Relaxed surfaces of TaZn2 (P63/mmc)

Miller indices refer to the conventional cell with roughly a = 5.0 Å, c = 16.2 Å. A slab's termination, or an adsorbate's site, needn't be the most stable one. Unless it was free, the lattice is the bulk crystal's, which may come from another functional.

A (11-20) slab (32 Ta and 64 Zn atoms), relaxed in RPBE:
96
Lattice="8.8037 0 0 0 16.4335 0 0 0 25.0656" pbc="T T F"
Zn 6.27 7.936 7.419
Zn 2.533 8.498 7.419
Zn 5.451 4.24 7.483
Zn 3.352 12.194 7.483
Zn 3.024 4.121 8.482
Zn 0 8.217 8.5
Zn 5.779 12.312 8.482
Zn 0 0 8.646
Zn 1.495 6.16 8.581
Zn 7.309 10.274 8.581
Zn 1.438 2.101 8.652
Zn 7.365 14.332 8.652
Ta 4.398 1.606 8.932
Ta 7.292 2.606 8.94
Ta 7.304 5.66 8.946
Ta 4.415 6.706 8.905
Ta 4.389 9.728 8.905
Ta 1.5 10.774 8.946
Ta 1.512 13.828 8.94
Ta 4.406 14.828 8.932
Zn 6.543 0.024 9.75
Zn 2.261 16.41 9.75
Zn 0.71 4.155 9.854
Zn 8.094 12.279 9.854
Zn 5.05 4.12 10.006
Zn 2.139 8.175 10.036
Zn 6.665 8.258 10.036
Zn 3.754 12.313 10.006
Ta 8.754 1.519 11.213
Ta 2.993 2.556 11.212
Ta 8.786 6.725 11.25
Ta 0.017 9.708 11.25
Ta 5.811 13.878 11.212
Ta 0.049 14.915 11.213
Zn 4.402 0 11.281
Zn 5.872 2.086 11.33
Zn 7.413 4.122 11.322
Ta 2.977 5.664 11.26
Zn 5.865 6.137 11.347
Zn 4.402 8.217 11.321
Zn 2.939 10.297 11.347
Ta 5.826 10.769 11.26
Zn 1.391 12.312 11.322
Zn 2.931 14.347 11.33
Zn 2.166 0.033 12.431
Zn 0.793 4.103 12.354
Zn 8.011 12.331 12.354
Zn 6.638 16.4 12.431
Zn 6.568 8.183 12.635
Zn 2.236 8.25 12.635
Zn 5.195 4.114 12.711
Zn 3.609 12.32 12.711
Zn 0 0 13.744
Zn 1.463 2.08 13.718
Zn 3.011 4.095 13.744
Zn 1.471 6.13 13.736
Zn 7.333 10.303 13.736
Zn 5.793 12.338 13.744
Zn 7.341 14.353 13.718
Ta 4.385 1.491 13.816
Ta 7.379 2.553 13.806
Zn 0 8.217 13.785
Ta 1.424 13.881 13.806
Ta 4.419 14.942 13.816
Ta 7.395 5.661 13.853
Ta 4.353 6.698 13.852
Ta 4.451 9.736 13.852
Ta 1.409 10.773 13.853
Zn 6.541 0.041 15.03
Zn 2.263 16.392 15.03
Zn 0.648 4.097 15.059
Zn 8.156 12.337 15.059
Zn 5.112 4.062 15.212
Zn 3.692 12.372 15.212
Zn 2.141 8.193 15.316
Zn 6.663 8.241 15.316
Ta 2.902 2.557 16.12
Ta 2.89 5.611 16.126
Ta 8.8 6.611 16.134
Ta 0.004 9.823 16.134
Ta 5.913 10.822 16.126
Ta 5.902 13.877 16.12
Ta 0.013 1.511 16.161
Ta 8.791 14.923 16.161
Zn 5.84 6.115 16.413
Zn 4.402 8.217 16.42
Zn 2.964 10.318 16.413
Zn 5.897 2.057 16.485
Zn 2.907 14.377 16.485
Zn 4.402 0 16.565
Zn 7.426 4.096 16.583
Zn 1.377 12.338 16.583
Zn 1.868 0.281 17.647
Zn 1.049 3.977 17.583
Zn 7.754 12.456 17.583
Zn 6.935 16.153 17.647

A (11-20) slab with Cl added as an adsorbate (1 Cl, 32 Ta and 64 Zn atoms), relaxed in RPBE with the first 52 atoms held:
97
Lattice="8.8037 0 0 0 16.4335 0 0 0 25.0656" pbc="T T F"
Zn 5.451 4.24 6.233
Zn 6.27 7.936 6.169
Zn 2.533 8.498 6.169
Zn 3.352 12.194 6.233
Zn 3.024 4.121 7.232
Zn 5.779 12.312 7.232
Zn 1.495 6.16 7.331
Zn 0 8.217 7.25
Zn 7.309 10.274 7.331
Zn 0 0 7.396
Zn 1.438 2.101 7.402
Zn 7.365 14.332 7.402
Ta 4.398 1.606 7.682
Ta 7.292 2.606 7.69
Ta 7.304 5.66 7.696
Ta 4.415 6.706 7.655
Ta 4.389 9.728 7.655
Ta 1.5 10.774 7.696
Ta 1.512 13.828 7.69
Ta 4.406 14.828 7.682
Zn 6.543 0.024 8.5
Zn 2.261 16.41 8.5
Zn 0.71 4.155 8.604
Zn 8.094 12.279 8.604
Zn 5.05 4.12 8.756
Zn 2.139 8.175 8.786
Zn 6.665 8.258 8.786
Zn 3.754 12.313 8.756
Zn 4.402 0 10.031
Ta 8.754 1.519 9.963
Ta 2.993 2.556 9.962
Ta 2.977 5.664 10.01
Ta 8.786 6.725 10
Ta 0.017 9.708 10
Ta 5.826 10.769 10.01
Ta 5.811 13.878 9.962
Ta 0.049 14.915 9.963
Zn 5.872 2.086 10.08
Zn 7.413 4.122 10.072
Zn 5.865 6.137 10.097
Zn 4.402 8.217 10.071
Zn 2.939 10.297 10.097
Zn 1.391 12.312 10.072
Zn 2.931 14.347 10.08
Zn 0.793 4.103 11.104
Zn 8.011 12.331 11.104
Zn 2.166 0.033 11.181
Zn 6.638 16.4 11.181
Zn 6.568 8.183 11.385
Zn 2.236 8.25 11.385
Zn 5.195 4.114 11.461
Zn 3.609 12.32 11.461
Zn 0 0 12.496
Zn 1.462 2.083 12.467
Zn 3.006 4.103 12.493
Zn 1.45 6.137 12.496
Zn 7.354 10.296 12.496
Zn 5.798 12.33 12.493
Zn 7.342 14.351 12.467
Ta 4.382 1.495 12.568
Ta 7.374 2.554 12.553
Ta 7.368 5.646 12.604
Ta 4.354 6.696 12.581
Zn 0 8.217 12.577
Ta 4.45 9.738 12.581
Ta 1.436 10.788 12.604
Ta 1.43 13.88 12.553
Ta 4.422 14.938 12.568
Zn 6.543 0.048 13.78
Zn 0.656 4.113 13.807
Zn 8.147 12.32 13.807
Zn 2.261 16.386 13.779
Zn 5.1 4.04 13.958
Zn 2.176 8.232 14.008
Zn 6.628 8.202 14.008
Zn 3.704 12.393 13.958
Ta 0.016 1.513 14.912
Ta 2.887 2.552 14.865
Ta 2.886 5.63 14.879
Ta 5.918 10.804 14.879
Ta 5.917 13.882 14.865
Ta 8.788 14.921 14.912
Ta 0.081 6.668 15.007
Ta 8.723 9.766 15.007
Zn 5.797 6.099 15.143
Zn 3.006 10.334 15.143
Zn 4.402 8.218 15.212
Zn 4.402 0 15.302
Zn 5.913 2.065 15.263
Zn 7.439 4.119 15.257
Zn 1.364 12.315 15.255
Zn 2.891 14.369 15.263
Zn 1.049 3.981 16.334
Zn 7.755 12.456 16.334
Zn 1.872 0.28 16.399
Zn 6.931 16.152 16.399
Cl 0.002 8.216 16.978

A (11-20) slab with Cl added as an adsorbate (1 Cl, 32 Ta and 64 Zn atoms), relaxed in RPBE with the first 52 atoms held:
97
Lattice="8.8037 0 0 0 16.4335 0 0 0 25.0656" pbc="T T F"
Zn 5.451 4.24 6.233
Zn 6.27 7.936 6.169
Zn 2.533 8.498 6.169
Zn 3.352 12.194 6.233
Zn 3.024 4.121 7.232
Zn 5.779 12.312 7.232
Zn 1.495 6.16 7.331
Zn 0 8.217 7.25
Zn 7.309 10.274 7.331
Zn 0 0 7.396
Zn 1.438 2.101 7.402
Zn 7.365 14.332 7.402
Ta 4.398 1.606 7.682
Ta 7.292 2.606 7.69
Ta 7.304 5.66 7.696
Ta 4.415 6.706 7.655
Ta 4.389 9.728 7.655
Ta 1.5 10.774 7.696
Ta 1.512 13.828 7.69
Ta 4.406 14.828 7.682
Zn 6.543 0.024 8.5
Zn 2.261 16.41 8.5
Zn 0.71 4.155 8.604
Zn 8.094 12.279 8.604
Zn 5.05 4.12 8.756
Zn 2.139 8.175 8.786
Zn 6.665 8.258 8.786
Zn 3.754 12.313 8.756
Zn 4.402 0 10.031
Ta 8.754 1.519 9.963
Ta 2.993 2.556 9.962
Ta 2.977 5.664 10.01
Ta 8.786 6.725 10
Ta 0.017 9.708 10
Ta 5.826 10.769 10.01
Ta 5.811 13.878 9.962
Ta 0.049 14.915 9.963
Zn 5.872 2.086 10.08
Zn 7.413 4.122 10.072
Zn 5.865 6.137 10.097
Zn 4.402 8.217 10.071
Zn 2.939 10.297 10.097
Zn 1.391 12.312 10.072
Zn 2.931 14.347 10.08
Zn 0.793 4.103 11.104
Zn 8.011 12.331 11.104
Zn 2.166 0.033 11.181
Zn 6.638 16.4 11.181
Zn 6.568 8.183 11.385
Zn 2.236 8.25 11.385
Zn 5.195 4.114 11.461
Zn 3.609 12.32 11.461
Zn 0 0.007 12.489
Zn 1.466 2.085 12.464
Zn 3.013 4.098 12.493
Zn 1.469 6.131 12.483
Zn -0.001 8.225 12.522
Zn 7.331 10.307 12.528
Zn 5.795 12.326 12.501
Zn 7.351 14.34 12.472
Ta 4.388 1.496 12.564
Ta 7.377 2.56 12.559
Ta 7.394 5.662 12.591
Ta 4.35 6.699 12.593
Ta 4.438 9.731 12.602
Ta 1.411 10.778 12.6
Ta 1.42 13.874 12.551
Ta 4.425 14.94 12.557
Zn 6.542 0.044 13.769
Zn 0.648 4.106 13.808
Zn 2.266 16.401 13.774
Zn 8.118 12.308 13.908
Zn 5.12 4.073 13.961
Zn 2.15 8.193 14.036
Zn 6.617 8.237 14.008
Zn 3.699 12.347 13.956
Ta 5.86 13.89 14.846
Ta 0.025 1.536 14.908
Ta 2.904 2.572 14.87
Ta 2.907 5.616 14.871
Ta 8.786 6.641 14.874
Ta 0.004 9.693 14.936
Ta 5.893 10.873 14.946
Ta 0.011 14.935 14.891
Zn 5.916 2.066 15.23
Zn 5.849 6.128 15.176
Zn 4.379 8.202 15.183
Zn 2.93 10.314 15.154
Zn 2.941 14.388 15.201
Zn 4.409 0.024 15.324
Zn 7.436 4.11 15.346
Zn 1.38 12.376 15.29
Zn 1.064 4.006 16.327
Zn 1.858 0.271 16.388
Zn 6.971 16.208 16.366
Zn 7.815 12.953 16.508
Cl 7.358 10.254 16.978

A (11-20) slab with OH added as an adsorbate (1 H, 1 O, 32 Ta and 64 Zn atoms), relaxed in RPBE with the first 52 atoms held:
98
Lattice="8.8037 0 0 0 16.4335 0 0 0 25.0656" pbc="T T F"
Zn 5.451 4.24 6.233
Zn 6.27 7.936 6.169
Zn 2.533 8.498 6.169
Zn 3.352 12.194 6.233
Zn 3.024 4.121 7.232
Zn 5.779 12.312 7.232
Zn 1.495 6.16 7.331
Zn 0 8.217 7.25
Zn 7.309 10.274 7.331
Zn 0 0 7.396
Zn 1.438 2.101 7.402
Zn 7.365 14.332 7.402
Ta 4.398 1.606 7.682
Ta 7.292 2.606 7.69
Ta 7.304 5.66 7.696
Ta 4.415 6.706 7.655
Ta 4.389 9.728 7.655
Ta 1.5 10.774 7.696
Ta 1.512 13.828 7.69
Ta 4.406 14.828 7.682
Zn 6.543 0.024 8.5
Zn 2.261 16.41 8.5
Zn 0.71 4.155 8.604
Zn 8.094 12.279 8.604
Zn 5.05 4.12 8.756
Zn 2.139 8.175 8.786
Zn 6.665 8.258 8.786
Zn 3.754 12.313 8.756
Zn 4.402 0 10.031
Ta 8.754 1.519 9.963
Ta 2.993 2.556 9.962
Ta 2.977 5.664 10.01
Ta 8.786 6.725 10
Ta 0.017 9.708 10
Ta 5.826 10.769 10.01
Ta 5.811 13.878 9.962
Ta 0.049 14.915 9.963
Zn 5.872 2.086 10.08
Zn 7.413 4.122 10.072
Zn 5.865 6.137 10.097
Zn 4.402 8.217 10.071
Zn 2.939 10.297 10.097
Zn 1.391 12.312 10.072
Zn 2.931 14.347 10.08
Zn 0.793 4.103 11.104
Zn 8.011 12.331 11.104
Zn 2.166 0.033 11.181
Zn 6.638 16.4 11.181
Zn 6.568 8.183 11.385
Zn 2.236 8.25 11.385
Zn 5.195 4.114 11.461
Zn 3.609 12.32 11.461
Zn 0 -0.001 12.501
Zn 1.462 2.082 12.467
Zn 3.007 4.103 12.497
Zn 1.454 6.136 12.494
Zn 7.355 10.301 12.493
Zn 5.798 12.332 12.493
Zn 7.342 14.351 12.465
Ta 4.383 1.498 12.567
Ta 7.375 2.553 12.552
Ta 7.367 5.649 12.604
Ta 4.355 6.698 12.581
Zn 0.001 8.22 12.586
Ta 4.441 9.735 12.577
Ta 1.436 10.781 12.603
Ta 1.43 13.879 12.551
Ta 4.421 14.938 12.567
Zn 6.539 0.043 13.777
Zn 0.655 4.11 13.802
Zn 8.148 12.328 13.805
Zn 2.264 16.386 13.779
Zn 5.1 4.05 13.961
Zn 2.188 8.228 14.013
Zn 6.598 8.21 13.983
Zn 3.711 12.395 13.963
Ta 0.017 1.52 14.915
Ta 2.884 2.551 14.87
Ta 2.884 5.63 14.885
Ta 5.923 10.809 14.881
Ta 5.933 13.878 14.873
Ta 8.787 14.91 14.914
Ta 0.089 6.677 15
Ta 8.716 9.751 15.023
Zn 3.009 10.333 15.133
Zn 5.911 2.067 15.243
Zn 5.801 6.108 15.15
Zn 4.405 8.219 15.234
Zn 7.44 4.127 15.267
Zn 1.366 12.31 15.261
Zn 2.888 14.363 15.258
Zn 4.401 16.43 15.309
Zn 1.05 4.009 16.325
Zn 7.752 12.373 16.333
Zn 1.863 0.262 16.393
Zn 6.941 16.173 16.39
O 8.722 8.204 16.485
H 7.924 8.211 17.043
